Tetragonal NbVFe from first principles

This crystal was built from V2Ru (I4/mmm; itself a constructed crystal) by replacing Ru by Fe, then making a 1 + 1 superlattice of V and Nb (100) planes.

Method
The geometry is from PBEsol (VASP, 500 eV cutoff) under symmetry constraints. Values from the machine-learned potential SevenNet-0 follow a separate relaxation.

Computing times, on virtual CPUs of a shared AMD EPYC server
Method | k-points | One run
PBEsol (VASP) | 13×13×4 | not given
v2-sregTM (VASP) | 13×13×4 | not given
r2SCAN (our DFT code) | 13×13×4 | 60 s on 1 CPU
SevenNet-0 | n/a | under 1 s on 1 CPU
PBEsol+DMFT (w2dynamics) | 12×12×4 | not given
One run is the wall time to compute the 6-atom cell from scratch, at fixed geometry with those k-points, plus any analysis of its bands, orbitals and charges, which differs between methods. DMFT's k-points and times are for primitive cells, which can have fewer atoms, and one run covers its bands and all the iterations of its loop.

The anisotropy is the energy with the spins across an axis, as a mean over such directions, less that with them along it. Here that axis is the crystal's main axis of symmetry. It is the spin-orbit part alone, with no dipolar or shape energy, for a perfectly ordered crystal at 0 K, from the magnetic force theorem on a finer k-mesh than the one listed (in the first method, 22×22×7). In tests on 17 metals, PBEsol gave the measured sign for 16, but came within a factor of two for only 10. Bulk NbVFe (1 + 1 superlattice) was computed with parallel spins. At its relaxed geometry under PBEsol, one antiparallel start ends within 15 meV per magnetic atom, so the true order is left open.

Structure
data_NbVFe
_symmetry_space_group_name_H-M 'P4/mmm'
_symmetry_Int_Tables_number 123
_cell_length_a 2.993
_cell_length_b 2.993
_cell_length_c 9.112
_cell_angle_alpha 90
_cell_angle_beta 90
_cell_angle_gamma 90
loop_
_atom_site_label
_atom_site_fract_x
_atom_site_fract_y
_atom_site_fract_z
Nb1 0 0 0.3319
V1 0.5 0.5 0.1497
Fe1 0 0 0
Fe2 0.5 0.5 0.5

Properties
Formation energy (eV/atom): PBEsol gives −0.050, SevenNet-0 gives −0.084
Spin moment per atom (μB): PBEsol gives 0.16
Volume per atom (Å³): PBEsol gives 13.61, SevenNet-0 gives 13.92
Magnetocrystalline anisotropy (positive for an easy axis), in meV/atom: PBEsol gives 0.004

It has no band gap in PBEsol, and the states at the Fermi level are mainly V d and Fe d. The hybrid HSE06 in our DFT code has no result, as its electronic state failed the program's own checks. Dynamical mean-field theory (PBEsol+DMFT in w2dynamics; U = 6.6 eV and J = 0.82 eV on Fe d; U = 3 eV and J = 0.48 eV on Nb d; U = 4.9 eV and J = 0.64 eV on V d) describes the paramagnet at 600 K. Such results depend on U and J. The paramagnet is a Fermi liquid. It has a mass enhancement of 1.7 and no large unscreened d moment.

Stability
At 0 K, PBEsol in our DFT code finds no imaginary vibration at the zone centre, though SevenNet-0 finds it unstable, with imaginary vibration in a supercell of 24 atoms (down to 43i cm⁻¹).